Relaxed structures from a DFT study of SiF2I2 adsorbed on Si-terminated Mo5Si3(110)

They can include metastable forms and reference structures, such as a clean host or a free molecule. Learned potentials proposed many of the starting structures, and made any amorphous part.

A slab (F2I2Mo30Si25), relaxed in rev-vdW-DF2 with the first 21 atoms held:
59
Lattice="10.0396 0 0 -0.743 10.012 0 0 0 25" pbc="T T F"
Si 9.141 0.834 6
Si 7.344 2.503 6
Si 5.547 4.172 6
Si 3.75 5.84 6
Si 1.953 7.509 6
Si 0.156 9.178 6
Mo 6.842 0.161 7.01
Mo 1.4 1.508 7.01
Mo 3.248 3.498 7.01
Mo 7.846 4.845 7.01
Mo -0.346 6.835 7.01
Mo 4.251 8.183 7.01
Si 4.121 0.834 7.129
Si 0.527 4.172 7.129
Si 6.973 7.509 7.129
Mo 8.93 2.409 8.058
Mo 5.758 2.597 8.058
Mo 5.335 5.746 8.058
Mo 2.164 5.935 8.058
Mo 1.741 9.083 8.058
Mo 8.61 9.272 8.058
Mo 5.002 0.016 9.428
Si 0.77 0.837 9.375
Si 7.468 0.834 9.377
Mo 3.237 1.655 9.429
Mo 1.41 3.351 9.416
Si 3.87 4.176 9.376
Si 7.228 4.177 9.391
Mo -0.361 4.996 9.447
Si 0.276 7.5 9.389
Si 3.626 7.507 9.377
Mo 6.084 8.334 9.407
Mo 7.857 6.688 9.456
Mo 8.922 2.43 10.739
Mo 5.746 2.587 10.722
Mo 5.365 5.746 10.731
Mo 2.142 5.937 10.739
Mo 1.751 9.096 10.722
Mo 8.613 9.242 10.729
Mo 6.833 0.154 11.726
Mo 1.408 1.522 11.719
Mo 3.234 3.49 11.721
Mo 4.256 8.192 11.725
Si 4.121 0.834 11.846
Si 0.559 4.139 11.786
Mo -0.333 6.846 11.846
Si 6.91 7.566 11.779
Mo 7.844 4.828 11.856
Si 9.141 0.821 12.728
Si 3.759 5.842 12.735
Si 7.31 2.464 12.784
Si 5.503 4.138 12.771
Si 1.986 7.539 12.787
Si 0.19 9.224 12.772
I 8.501 6.104 14.313
F 1.566 4.87 15.242
Si 0.095 4.777 15.845
I 9.51 2.469 16.253
F 0.103 5.607 17.21

A slab (F2I2Mo30Si25), relaxed in rev-vdW-DF2 with the first 21 atoms held:
59
Lattice="10.0396 0 0 -0.743 10.012 0 0 0 25" pbc="T T F"
Si 9.141 0.834 6
Si 7.344 2.503 6
Si 5.547 4.172 6
Si 3.75 5.84 6
Si 1.953 7.509 6
Si 0.156 9.178 6
Mo 6.842 0.161 7.01
Mo 1.4 1.508 7.01
Mo 3.248 3.498 7.01
Mo 7.846 4.845 7.01
Mo -0.346 6.835 7.01
Mo 4.251 8.183 7.01
Si 4.121 0.834 7.129
Si 0.527 4.172 7.129
Si 6.973 7.509 7.129
Mo 8.93 2.409 8.058
Mo 5.758 2.597 8.058
Mo 5.335 5.746 8.058
Mo 2.164 5.935 8.058
Mo 1.741 9.083 8.058
Mo 8.61 9.272 8.058
Mo 5.01 0.01 9.444
Si 0.778 0.828 9.375
Si 7.459 0.828 9.39
Mo 3.237 1.656 9.413
Mo 1.41 3.35 9.428
Si 3.878 4.17 9.376
Si 7.217 4.172 9.377
Mo -0.355 4.989 9.427
Mo 7.861 6.684 9.406
Si 0.278 7.512 9.377
Si 3.632 7.516 9.394
Mo 6.088 8.33 9.454
Mo 8.939 2.42 10.72
Mo 5.764 2.574 10.738
Mo 5.333 5.771 10.735
Mo 2.15 5.922 10.724
Mo 1.763 9.08 10.74
Mo 8.58 9.274 10.733
Mo 1.415 1.518 11.717
Mo 3.242 3.483 11.719
Mo 7.851 4.847 11.726
Mo -0.352 6.822 11.722
Si 4.093 0.861 11.778
Si 0.525 4.171 11.846
Si 7.034 7.447 11.773
Mo 4.236 8.184 11.849
Mo 6.852 0.172 11.853
Si 5.542 4.173 12.744
Si 0.142 9.169 12.731
Si 9.189 0.876 12.773
Si 7.37 2.537 12.787
Si 3.716 5.8 12.769
Si 1.919 7.481 12.791
I 5.538 8.899 14.333
I 2.793 0.933 15.585
Si 5.136 0.497 16.021
F 5.983 1.848 16
F 4.628 9.837 17.45

A slab (F2I2Mo30Si25), relaxed in rev-vdW-DF2 with the first 21 atoms held:
59
Lattice="10.0396 0 0 -0.743 10.012 0 0 0 25" pbc="T T F"
Si 9.141 0.834 6
Si 7.344 2.503 6
Si 5.547 4.172 6
Si 3.75 5.84 6
Si 1.953 7.509 6
Si 0.156 9.178 6
Mo 6.842 0.161 7.01
Mo 1.4 1.508 7.01
Mo 3.248 3.498 7.01
Mo 7.846 4.845 7.01
Mo -0.346 6.835 7.01
Mo 4.251 8.183 7.01
Si 4.121 0.834 7.129
Si 0.527 4.172 7.129
Si 6.973 7.509 7.129
Mo 8.93 2.409 8.058
Mo 5.758 2.597 8.058
Mo 5.335 5.746 8.058
Mo 2.164 5.935 8.058
Mo 1.741 9.083 8.058
Mo 8.61 9.272 8.058
Mo 5.001 0.017 9.431
Si 0.777 0.835 9.378
Si 7.466 0.833 9.377
Mo 3.24 1.653 9.434
Mo 1.408 3.354 9.434
Si 3.872 4.172 9.379
Si 7.221 4.174 9.378
Mo -0.353 4.989 9.433
Mo 7.854 6.69 9.43
Si 0.279 7.507 9.378
Si 3.627 7.51 9.376
Mo 6.091 8.327 9.428
Mo 8.948 2.427 10.724
Mo 5.74 2.581 10.723
Mo 5.352 5.764 10.726
Mo 2.147 5.916 10.724
Mo 1.758 9.102 10.725
Mo 8.594 9.253 10.723
Mo 6.839 0.159 11.733
Mo 1.402 1.51 11.737
Mo 3.246 3.497 11.739
Mo 7.849 4.849 11.737
Mo -0.349 6.83 11.736
Mo 4.255 8.188 11.731
Si 6.972 7.511 11.842
Si 4.12 0.836 11.852
Si 0.528 4.171 11.854
Si 9.139 0.828 12.749
Si 7.341 2.503 12.746
Si 5.547 4.173 12.759
Si 3.75 5.843 12.755
Si 1.953 7.508 12.755
Si 0.155 9.177 12.754
F 5.763 0.173 15.437
I 7.4 7.896 15.641
Si 6.222 9.865 16.432
I 8.366 1.826 16.634
F 5.569 9.554 17.85

A slab (F2I2Mo30Si25), relaxed in rev-vdW-DF2 with the first 21 atoms held:
59
Lattice="10.0396 0 0 -0.743 10.012 0 0 0 25" pbc="T T F"
Si 9.141 0.834 6
Si 7.344 2.503 6
Si 5.547 4.172 6
Si 3.75 5.84 6
Si 1.953 7.509 6
Si 0.156 9.178 6
Mo 6.842 0.161 7.01
Mo 1.4 1.508 7.01
Mo 3.248 3.498 7.01
Mo 7.846 4.845 7.01
Mo -0.346 6.835 7.01
Mo 4.251 8.183 7.01
Si 4.121 0.834 7.129
Si 0.527 4.172 7.129
Si 6.973 7.509 7.129
Mo 8.93 2.409 8.058
Mo 5.758 2.597 8.058
Mo 5.335 5.746 8.058
Mo 2.164 5.935 8.058
Mo 1.741 9.083 8.058
Mo 8.61 9.272 8.058
Si 0.776 0.832 9.377
Si 7.462 0.827 9.394
Mo 3.232 1.66 9.406
Mo 1.409 3.354 9.427
Si 3.876 4.171 9.377
Si 7.216 4.173 9.376
Mo -0.356 4.993 9.428
Mo 7.856 6.687 9.413
Si 0.276 7.515 9.375
Si 3.635 7.515 9.39
Mo 6.084 8.333 9.444
Mo 5.005 0.013 9.454
Mo 8.944 2.421 10.725
Mo 5.76 2.572 10.735
Mo 5.33 5.769 10.738
Mo 2.154 5.924 10.72
Mo 1.771 9.082 10.733
Mo 8.588 9.276 10.74
Mo 1.406 1.521 11.722
Mo 3.242 3.496 11.726
Mo 7.852 4.861 11.718
Mo -0.361 6.825 11.716
Mo 6.858 0.159 11.849
Si 4.059 0.896 11.773
Si 0.529 4.173 11.846
Si 7.001 7.482 11.778
Mo 4.242 8.171 11.853
Si 5.551 4.17 12.744
Si 0.169 9.186 12.731
Si 9.174 0.862 12.791
Si 7.377 2.544 12.769
Si 3.723 5.806 12.787
Si 1.904 7.468 12.773
I 4.812 9.457 14.333
I 8.292 7.401 15.587
F 5.099 6.499 16.008
Si 5.952 7.846 16.023
F 5.719 8.524 17.449

A slab (F2I2Mo30Si25), relaxed in rev-vdW-DF2 with the first 21 atoms held:
59
Lattice="10.0396 0 0 -0.743 10.012 0 0 0 25" pbc="T T F"
Si 9.141 0.834 6
Si 7.344 2.503 6
Si 5.547 4.172 6
Si 3.75 5.84 6
Si 1.953 7.509 6
Si 0.156 9.178 6
Mo 6.842 0.161 7.01
Mo 1.4 1.508 7.01
Mo 3.248 3.498 7.01
Mo 7.846 4.845 7.01
Mo -0.346 6.835 7.01
Mo 4.251 8.183 7.01
Si 4.121 0.834 7.129
Si 0.527 4.172 7.129
Si 6.973 7.509 7.129
Mo 8.93 2.409 8.058
Mo 5.758 2.597 8.058
Mo 5.335 5.746 8.058
Mo 2.164 5.935 8.058
Mo 1.741 9.083 8.058
Mo 8.61 9.272 8.058
Mo 5.007 0.015 9.437
Si 0.771 0.835 9.374
Si 7.456 0.823 9.405
Mo 3.24 1.655 9.421
Mo 1.408 3.351 9.43
Si 3.873 4.17 9.378
Si 7.221 4.168 9.375
Mo -0.355 4.988 9.43
Mo 7.859 6.69 9.416
Si 0.28 7.507 9.379
Si 3.628 7.513 9.376
Mo 6.092 8.333 9.443
Mo 8.935 2.417 10.721
Mo 5.76 2.567 10.736
Mo 5.358 5.762 10.723
Mo 2.151 5.917 10.721
Mo 1.755 9.106 10.726
Mo 8.581 9.267 10.734
Mo 1.428 1.52 11.722
Mo 3.253 3.5 11.735
Mo 7.856 4.869 11.724
Mo -0.342 6.841 11.735
Mo 4.229 8.155 11.73
Si 4.105 0.856 11.807
Si 0.528 4.173 11.844
Si 7.003 7.483 11.805
Mo 6.857 0.177 11.927
Si 9.204 0.863 12.747
Si 5.546 4.172 12.742
Si 7.367 2.561 12.767
Si 3.755 5.838 12.76
Si 1.95 7.511 12.76
Si 0.153 9.178 12.751
I 5.546 9.297 14.582
F 5.642 2.369 15.908
Si 6.681 1.201 16.23
I 8.942 2.112 16.366
F 6.268 0.609 17.654
